Relaxed point defects in NiB (Cmcm)

Each is one defect in a periodic cell, named by the atoms that it adds and removes. Nearby atoms may have rearranged, and its site needn't be the most stable one. Unless it was free, the lattice is the bulk crystal's, which may come from another functional.

One interstitial H atom (B8HNi8), relaxed in r2SCAN with the lattice free:
17
Lattice="1.4759 -3.6826 2.9773 1.4759 -3.6826 -2.9773 4.4375 3.6862 0" pbc="T T T"
Ni 1.453 -2.637 -2.265
B 4.426 -0.511 -2.249
Ni 4.357 -4.764 -0.775
B 2.904 -3.205 -0.775
B 5.91 -3.229 -0.775
Ni 2.94 -1.108 -0.775
Ni 5.912 -1.108 -0.775
B 4.457 0.456 -0.775
Ni 4.437 -2.632 0.642
B 2.922 -4.214 0.713
Ni 1.453 -2.637 0.715
B 1.446 -0.531 0.714
B 4.426 -0.511 0.699
Ni 2.961 1.051 0.785
B 2.894 -3.268 2.202
H 3.919 -2.307 2.202
Ni 5.897 -1.125 2.202
